Relaxed structures from a DFT study of NH2N adsorbed on Mo(110)

They can include metastable forms and reference structures, such as a clean host or a free molecule. Learned potentials proposed many of the starting structures, and made any amorphous part.

A slab (H2Mo64N2), relaxed in rev-vdW-DF2 with the first 32 atoms held:
68
Lattice="10.9074 0 0 -3.6358 10.2836 0 0 0 22.5" pbc="T T F"
Mo 0 0 6
Mo 2.727 0 6
Mo 5.454 0 6
Mo 8.181 0 6
Mo -0.909 2.571 6
Mo 1.818 2.571 6
Mo 4.545 2.571 6
Mo 7.272 2.571 6
Mo -1.818 5.142 6
Mo 0.909 5.142 6
Mo 3.636 5.142 6
Mo 6.363 5.142 6
Mo -2.727 7.713 6
Mo 0 7.713 6
Mo 2.727 7.713 6
Mo 5.454 7.713 6
Mo 0.909 1.285 8.226
Mo 3.636 1.285 8.226
Mo 6.363 1.285 8.226
Mo 9.089 1.285 8.226
Mo 0 3.856 8.226
Mo 2.727 3.856 8.226
Mo 5.454 3.856 8.226
Mo 8.181 3.856 8.226
Mo -0.909 6.427 8.226
Mo 1.818 6.427 8.226
Mo 4.545 6.427 8.226
Mo 7.272 6.427 8.226
Mo -1.818 8.998 8.226
Mo 0.909 8.998 8.226
Mo 3.636 8.998 8.226
Mo 6.363 8.998 8.226
Mo 8.206 0.013 10.43
Mo 0.905 5.114 10.43
Mo 0.005 0.001 10.457
Mo 5.472 0.001 10.466
Mo -0.908 2.57 10.465
Mo 1.819 2.566 10.457
Mo 4.544 2.569 10.463
Mo 7.272 2.572 10.462
Mo 3.627 5.143 10.473
Mo 6.358 5.145 10.46
Mo 9.088 5.141 10.462
Mo -2.726 7.714 10.463
Mo 0.005 7.695 10.466
Mo 2.718 7.719 10.479
Mo 5.45 7.72 10.473
Mo -0.905 10.281 10.46
Mo 0.913 1.282 12.6
Mo 3.63 1.31 12.597
Mo 6.377 1.285 12.589
Mo 9.087 1.262 12.595
Mo 0.021 3.866 12.595
Mo 2.726 3.872 12.608
Mo 5.459 3.852 12.613
Mo 8.183 3.855 12.596
Mo -0.904 6.413 12.589
Mo 4.631 6.366 12.613
Mo 7.278 6.424 12.613
Mo -1.843 8.996 12.597
Mo 6.347 8.993 12.608
Mo 1.821 6.404 12.659
Mo 0.842 9.045 12.658
Mo 3.659 9.003 12.659
N 2.28 8.028 13.902
N 1.387 8.659 14.81
H 0.85 7.99 15.374
H 1.839 9.387 15.375

A slab (H2Mo64N2), relaxed in rev-vdW-DF2 with the first 32 atoms held:
68
Lattice="10.9074 0 0 -3.6358 10.2836 0 0 0 22.5" pbc="T T F"
Mo 0 0 6
Mo 2.727 0 6
Mo 5.454 0 6
Mo 8.181 0 6
Mo -0.909 2.571 6
Mo 1.818 2.571 6
Mo 4.545 2.571 6
Mo 7.272 2.571 6
Mo -1.818 5.142 6
Mo 0.909 5.142 6
Mo 3.636 5.142 6
Mo 6.363 5.142 6
Mo -2.727 7.713 6
Mo 0 7.713 6
Mo 2.727 7.713 6
Mo 5.454 7.713 6
Mo 0.909 1.285 8.226
Mo 3.636 1.285 8.226
Mo 6.363 1.285 8.226
Mo 9.089 1.285 8.226
Mo 0 3.856 8.226
Mo 2.727 3.856 8.226
Mo 5.454 3.856 8.226
Mo 8.181 3.856 8.226
Mo -0.909 6.427 8.226
Mo 1.818 6.427 8.226
Mo 4.545 6.427 8.226
Mo 7.272 6.427 8.226
Mo -1.818 8.998 8.226
Mo 0.909 8.998 8.226
Mo 3.636 8.998 8.226
Mo 6.363 8.998 8.226
Mo 5.448 0.022 10.437
Mo 10.905 0.001 10.45
Mo 3.644 5.136 10.446
Mo 2.735 0.002 10.467
Mo -0.91 2.573 10.462
Mo 1.818 2.572 10.46
Mo 4.547 2.572 10.457
Mo 7.276 2.574 10.469
Mo 6.361 5.14 10.46
Mo 9.077 5.143 10.453
Mo 0.899 5.153 10.479
Mo 0.004 7.719 10.476
Mo 2.721 7.724 10.48
Mo 5.455 7.711 10.456
Mo 8.182 7.703 10.468
Mo 4.541 10.281 10.467
Mo 3.645 1.235 12.609
Mo 0.893 1.302 12.616
Mo 6.335 1.27 12.604
Mo 9.085 1.288 12.592
Mo -0.009 3.843 12.584
Mo 2.729 3.854 12.609
Mo 5.446 3.85 12.594
Mo 8.175 3.861 12.604
Mo 1.926 6.337 12.646
Mo 4.559 6.421 12.612
Mo 7.268 6.428 12.598
Mo 3.646 9.011 12.573
Mo 6.358 8.997 12.622
Mo -1.923 9.071 12.577
Mo -0.926 6.446 12.705
Mo 0.843 8.982 12.702
N 0.652 7.359 13.917
N -0.298 6.835 14.823
H 0.084 6.075 15.396
H -0.764 7.558 15.383

A slab (H2Mo64N2), relaxed in rev-vdW-DF2 with the first 32 atoms held:
68
Lattice="10.9074 0 0 -3.6358 10.2836 0 0 0 22.5" pbc="T T F"
Mo 0 0 6
Mo 2.727 0 6
Mo 5.454 0 6
Mo 8.181 0 6
Mo -0.909 2.571 6
Mo 1.818 2.571 6
Mo 4.545 2.571 6
Mo 7.272 2.571 6
Mo -1.818 5.142 6
Mo 0.909 5.142 6
Mo 3.636 5.142 6
Mo 6.363 5.142 6
Mo -2.727 7.713 6
Mo 0 7.713 6
Mo 2.727 7.713 6
Mo 5.454 7.713 6
Mo 0.909 1.285 8.226
Mo 3.636 1.285 8.226
Mo 6.363 1.285 8.226
Mo 9.089 1.285 8.226
Mo 0 3.856 8.226
Mo 2.727 3.856 8.226
Mo 5.454 3.856 8.226
Mo 8.181 3.856 8.226
Mo -0.909 6.427 8.226
Mo 1.818 6.427 8.226
Mo 4.545 6.427 8.226
Mo 7.272 6.427 8.226
Mo -1.818 8.998 8.226
Mo 0.909 8.998 8.226
Mo 3.636 8.998 8.226
Mo 6.363 8.998 8.226
Mo 1.84 2.586 10.43
Mo 5.447 7.687 10.43
Mo 2.725 0.009 10.474
Mo 5.454 0.001 10.461
Mo 10.905 0.002 10.478
Mo -0.897 2.569 10.475
Mo 4.548 2.572 10.459
Mo 7.27 2.572 10.456
Mo -1.819 5.141 10.461
Mo 0.91 5.145 10.462
Mo 3.637 5.141 10.462
Mo 6.362 5.138 10.459
Mo -0.004 7.715 10.458
Mo 2.724 7.711 10.463
Mo 8.172 7.712 10.474
Mo 4.55 10.273 10.475
Mo 3.608 1.277 12.608
Mo 6.358 1.285 12.6
Mo 9.033 1.325 12.634
Mo 2.723 3.827 12.595
Mo 0.009 3.853 12.587
Mo 5.46 3.852 12.599
Mo 8.18 3.86 12.6
Mo -0.915 6.425 12.613
Mo 1.823 6.424 12.588
Mo 4.571 6.441 12.595
Mo 7.27 6.456 12.608
Mo -1.725 8.933 12.616
Mo 0.909 9.005 12.613
Mo 3.642 8.991 12.587
Mo 0.911 1.271 12.665
Mo 6.377 9.001 12.665
N 10.449 0.324 13.916
N 10.406 0.356 15.318
H -0.41 1.318 15.66
H 5.898 10.223 15.662

A slab (H2Mo64N2), relaxed in rev-vdW-DF2 with the first 32 atoms held:
68
Lattice="10.9074 0 0 -3.6358 10.2836 0 0 0 22.5" pbc="T T F"
Mo 0 0 6
Mo 2.727 0 6
Mo 5.454 0 6
Mo 8.181 0 6
Mo -0.909 2.571 6
Mo 1.818 2.571 6
Mo 4.545 2.571 6
Mo 7.272 2.571 6
Mo -1.818 5.142 6
Mo 0.909 5.142 6
Mo 3.636 5.142 6
Mo 6.363 5.142 6
Mo -2.727 7.713 6
Mo 0 7.713 6
Mo 2.727 7.713 6
Mo 5.454 7.713 6
Mo 0.909 1.285 8.226
Mo 3.636 1.285 8.226
Mo 6.363 1.285 8.226
Mo 9.089 1.285 8.226
Mo 0 3.856 8.226
Mo 2.727 3.856 8.226
Mo 5.454 3.856 8.226
Mo 8.181 3.856 8.226
Mo -0.909 6.427 8.226
Mo 1.818 6.427 8.226
Mo 4.545 6.427 8.226
Mo 7.272 6.427 8.226
Mo -1.818 8.998 8.226
Mo 0.909 8.998 8.226
Mo 3.636 8.998 8.226
Mo 6.363 8.998 8.226
Mo 5.479 0.013 10.43
Mo 9.085 5.114 10.43
Mo 2.745 0.001 10.466
Mo 8.186 0.001 10.457
Mo -0.908 2.566 10.457
Mo 1.817 2.569 10.463
Mo 4.545 2.572 10.462
Mo 7.273 2.57 10.465
Mo 0.9 5.143 10.473
Mo 3.631 5.145 10.46
Mo 6.361 5.141 10.462
Mo -2.722 7.695 10.466
Mo -0.009 7.719 10.479
Mo 2.723 7.72 10.473
Mo 5.455 7.714 10.463
Mo -3.632 10.281 10.46
Mo 0.903 1.31 12.597
Mo 3.65 1.285 12.588
Mo 6.36 1.262 12.595
Mo 9.094 1.282 12.6
Mo -0.001 3.873 12.608
Mo 2.732 3.852 12.613
Mo 5.456 3.855 12.596
Mo 8.202 3.866 12.595
Mo 1.905 6.366 12.613
Mo 4.551 6.424 12.613
Mo 7.276 6.414 12.588
Mo 3.62 8.993 12.608
Mo 6.338 8.996 12.597
Mo -0.906 6.404 12.659
Mo -1.885 9.045 12.657
Mo 0.931 9.003 12.659
N -0.448 8.029 13.902
N -1.342 8.658 14.81
H -1.879 7.988 15.373
H -0.891 9.386 15.376
